Relaxed point defects in SnZn2S4 (I-4)

Each is one defect in a periodic cell, named by the atoms that it adds and removes. Nearby atoms may have rearranged, and its site needn't be the most stable one. Unless it was free, the lattice is the bulk crystal's, which may come from another functional.

Ag in place of one Zn atom (AgS32Sn8Zn15, charge -1), relaxed in r2SCAN:
56
Lattice="-10.7468 0 0 0 -10.7468 0 -5.3734 -5.3734 10.8552" pbc="T T T"
Sn -10.746 -10.741 0.02
Sn -5.376 -10.739 0.003
Zn -2.687 -8.048 0.014
Sn -0.005 -5.366 0
Zn -8.058 -2.694 0.01
S -9.339 -9.4 1.445
S -3.965 -9.415 1.435
S -6.785 -6.705 1.41
S -1.424 -6.675 1.432
S -9.32 -4.069 1.43
S -3.957 -4.042 1.418
S -6.774 -1.333 1.429
S -1.403 -1.347 1.436
Zn -5.378 -8.051 2.71
Zn -10.775 -8.043 2.726
Zn -10.717 -2.697 2.724
Zn -5.367 -2.693 2.713
S -9.27 -12.075 3.863
S -12.227 -9.408 3.866
S -4.023 -12.039 4.009
S -6.723 -9.447 4.014
S -9.395 -6.659 4.009
S -4.054 -6.623 3.984
S -12.099 -4.077 4.015
S -6.696 -4.12 3.985
Ag -10.767 -10.763 5.404
Zn -5.374 -10.748 5.427
Sn -2.688 -8.05 5.384
Zn -10.748 -5.375 5.428
Zn -5.375 -5.373 5.429
Sn -8.059 -2.686 5.379
Sn -13.439 -13.429 5.48
Sn -8.065 -8.056 5.48
S -6.654 -12.109 6.848
S -4.092 -9.383 6.842
S -9.461 -4.01 6.841
S -12.031 -6.734 6.853
S -6.618 -6.709 6.872
S -4.129 -4.039 6.872
S -12.068 -12.237 6.997
S -9.436 -9.266 6.98
Zn -13.446 -10.774 8.106
Zn -8.054 -10.713 8.099
Zn -13.441 -5.376 8.125
Zn -8.057 -5.368 8.119
S -12.093 -14.718 9.425
S -6.723 -14.716 9.441
S -14.809 -12.157 9.427
S -9.388 -12.141 9.418
S -12.107 -9.348 9.415
S -6.695 -9.328 9.42
S -14.778 -6.775 9.443
S -9.404 -6.763 9.431
Zn -13.447 -13.433 10.844
Sn -10.746 -10.743 10.837
Zn -8.052 -8.06 10.844

Ag in place of one Zn atom (AgS32Sn8Zn15, charge +1), relaxed in r2SCAN:
56
Lattice="-10.7468 0 0 0 -10.7468 0 -5.3734 -5.3734 10.8552" pbc="T T T"
Sn -5.376 -10.734 0.014
Zn -2.688 -8.06 0.002
Sn -5.372 -5.377 0.004
Zn -8.056 -2.692 0
S -9.321 -9.427 1.424
S -6.805 -6.701 1.426
S -1.423 -6.674 1.401
S -9.325 -4.087 1.399
S -3.942 -4.048 1.43
S -6.784 -1.339 1.439
S -1.422 -1.327 1.425
S -3.958 -9.411 1.452
Zn -10.733 -8.021 2.636
Zn -10.753 -2.735 2.628
Zn -5.403 -8.062 2.702
Zn -5.344 -2.684 2.704
S -9.411 -12.091 3.916
S -12.094 -9.398 3.924
S -4 -12.009 4.005
S -6.753 -9.48 4.007
S -9.405 -6.642 3.987
S -4.052 -6.637 3.978
S -12.093 -4.098 3.989
S -6.695 -4.113 3.979
Zn -5.375 -10.749 5.429
Sn -8.079 -8.051 5.436
Sn -2.686 -8.039 5.396
Zn -10.748 -5.375 5.429
Zn -5.372 -5.377 5.424
Sn -13.424 -2.691 5.437
Sn -8.059 -2.704 5.383
Ag -10.74 -10.748 5.53
S -6.689 -12.089 6.837
S -4.062 -9.412 6.838
S -9.462 -4.018 6.842
S -12.029 -6.724 6.854
S -6.627 -6.744 6.871
S -4.122 -4.014 6.864
S -11.995 -12.279 7.027
S -9.504 -9.217 7.027
Zn -13.402 -10.773 8.111
Zn -8.096 -10.725 8.101
Zn -13.448 -5.375 8.122
Zn -8.038 -5.36 8.105
S -12.095 -14.713 9.415
S -6.712 -14.699 9.415
S -14.797 -12.178 9.382
S -9.406 -12.154 9.417
S -12.085 -9.343 9.418
S -6.714 -9.32 9.38
S -14.784 -6.791 9.417
S -9.388 -6.749 9.435
Zn -13.443 -13.426 10.84
Sn -5.379 -10.747 10.803
Zn -8.053 -8.068 10.845
Sn -5.374 -5.375 10.844

Ag in place of one Zn atom (AgS32Sn8Zn15, charge -3), loosely relaxed in r2SCAN:
56
Lattice="-10.7468 0 0 0 -10.7468 0 -5.3734 -5.3734 10.8552" pbc="T T T"
Sn -10.689 -10.836 0.285
Sn -5.316 -5.469 0.254
S -4.01 -9.387 1.405
S -1.443 -6.639 1.39
S -9.355 -4.056 1.403
S -6.793 -1.308 1.399
S -9.212 -9.196 1.531
S -7.045 -6.859 1.519
S -3.807 -3.841 1.513
S -1.636 -1.495 1.537
Zn -5.515 -8.105 2.679
Zn -10.732 -7.934 2.695
Zn -10.836 -2.755 2.691
Zn -5.308 -2.592 2.685
S -9.342 -12.128 3.825
S -12.193 -9.34 3.822
S -4.125 -6.66 3.941
S -6.666 -4.055 3.941
S -4.038 -11.966 4.089
S -6.73 -9.503 4.101
S -9.41 -6.589 4.088
S -12.097 -4.132 4.102
Sn -2.703 -8.033 5.348
Ag -10.756 -10.723 5.364
Zn -5.394 -5.357 5.385
Sn -8.071 -2.671 5.354
Sn -13.449 -13.423 5.487
Zn -5.368 -10.731 5.538
Sn -8.075 -8.049 5.489
Zn -10.74 -5.361 5.54
S -6.683 -12.123 6.858
S -4.048 -9.352 6.872
S -12.056 -6.755 6.86
S -6.619 -6.684 6.855
S -9.422 -3.98 6.876
S -4.15 -4.048 6.852
S -12.063 -12.21 6.976
S -9.454 -9.26 6.981
Zn -8.118 -10.761 8.124
Zn -13.502 -5.431 8.134
Zn -13.367 -10.717 8.157
Zn -7.98 -5.305 8.172
S -14.84 -12.119 9.348
S -12.129 -14.729 9.367
S -9.389 -12.198 9.373
S -6.722 -9.33 9.356
S -14.778 -6.828 9.41
S -9.425 -6.718 9.368
S -6.643 -14.771 9.52
S -12.029 -9.405 9.492
Sn -10.77 -16.093 10.826
Zn -13.495 -13.418 10.751
Zn -8.036 -13.435 10.78
Sn -5.394 -10.717 10.813
Zn -13.409 -8.092 10.783
Zn -8.083 -8.045 10.758

Ag in place of one Zn atom (AgS32Sn8Zn15, atomic moments summing to 0.7 μB), relaxed in r2SCAN:
56
Lattice="-10.7468 0 0 0 -10.7468 0 -5.3734 -5.3734 10.8552" pbc="T T T"
Sn -5.374 -10.736 0.014
Sn -0.002 -10.742 0.005
Zn -2.688 -8.057 0.007
Sn -5.374 -5.371 0.002
Zn -8.056 -2.692 0.003
S -9.33 -9.414 1.436
S -3.961 -9.411 1.449
S -6.799 -6.703 1.42
S -1.426 -6.669 1.411
S -9.318 -4.082 1.412
S -3.947 -4.045 1.427
S -6.78 -1.336 1.437
S -1.414 -1.334 1.431
Zn -5.393 -8.054 2.708
Zn -10.75 -8.021 2.668
Zn -10.743 -2.727 2.662
Zn -5.355 -2.689 2.709
S -9.364 -12.094 3.904
S -12.147 -9.394 3.904
S -4.01 -12.023 4.009
S -6.742 -9.462 4.014
S -9.398 -6.649 3.997
S -4.053 -6.63 3.984
S -12.099 -4.091 4.001
S -6.698 -4.112 3.985
Zn -5.375 -10.747 5.429
Sn -2.689 -8.036 5.395
Zn -10.748 -5.375 5.428
Zn -5.374 -5.373 5.428
Sn -8.06 -2.701 5.389
Sn -13.429 -13.436 5.453
Ag -10.752 -10.744 5.485
Sn -8.073 -8.05 5.455
S -6.677 -12.094 6.843
S -4.073 -9.398 6.839
S -9.463 -4.019 6.847
S -12.028 -6.725 6.857
S -6.627 -6.726 6.874
S -4.12 -4.022 6.869
S -12.021 -12.251 7.02
S -9.476 -9.243 7.015
Zn -13.426 -10.765 8.124
Zn -8.074 -10.725 8.119
Zn -13.442 -5.374 8.132
Zn -8.052 -5.365 8.124
S -12.087 -14.715 9.423
S -6.714 -14.705 9.427
S -14.801 -12.17 9.406
S -9.404 -12.149 9.426
S -12.089 -9.343 9.42
S -6.705 -9.32 9.402
S -14.783 -6.781 9.432
S -9.403 -6.757 9.437
Zn -13.443 -13.433 10.844
Sn -5.378 -10.742 10.825
Zn -8.055 -8.062 10.847

Ag in place of one Zn atom (AgS32Sn8Zn15, charge +2, atomic moments summing to 0.7 μB), relaxed in r2SCAN:
56
Lattice="-10.7468 0 0 0 -10.7468 0 -5.3734 -5.3734 10.8552" pbc="T T T"
Sn -5.377 -5.365 0.002
S -9.32 -9.424 1.419
S -3.967 -9.419 1.43
S -6.812 -6.691 1.42
S -1.433 -6.662 1.399
S -9.319 -4.063 1.416
S -3.939 -4.047 1.43
S -6.796 -1.341 1.437
S -1.422 -1.311 1.425
Zn -10.74 -8.019 2.62
Zn -5.4 -8.058 2.683
Zn -10.756 -2.707 2.651
Zn -5.349 -2.687 2.695
S -9.373 -12.06 3.933
S -12.126 -9.38 3.907
S -4.016 -12.004 3.993
S -6.746 -9.472 3.995
S -9.42 -6.638 3.978
S -4.061 -6.627 3.962
S -12.095 -4.087 3.987
S -6.705 -4.109 3.975
Zn -5.379 -10.74 5.425
Sn -8.056 -8.021 5.412
Sn -2.708 -8.021 5.395
Zn -10.758 -5.368 5.426
Zn -5.378 -5.37 5.418
Sn -8.045 -2.709 5.413
Sn -2.706 -2.695 5.426
Ag -10.8 -10.754 5.485
S -6.666 -12.087 6.848
S -4.073 -9.399 6.835
S -9.479 -4.009 6.848
S -12.022 -6.73 6.85
S -6.625 -6.734 6.869
S -4.138 -4.01 6.866
S -12.017 -12.278 7.004
S -9.464 -9.291 6.952
Zn -13.412 -10.759 8.106
Zn -8.064 -10.735 8.133
Zn -13.454 -5.378 8.106
Zn -8.052 -5.36 8.105
S -12.104 -14.712 9.402
S -6.723 -14.696 9.408
S -14.791 -12.155 9.396
S -9.414 -12.151 9.418
S -12.087 -9.331 9.408
S -6.71 -9.298 9.389
S -14.789 -6.789 9.407
S -9.404 -6.772 9.412
Zn -13.446 -13.423 10.836
Sn -5.384 -10.725 10.82
Zn -13.441 -8.06 10.845
Zn -8.061 -8.055 10.849
Sn -5.377 -5.365 10.835
Sn -10.764 -16.11 10.853
Zn -8.066 -13.429 10.854
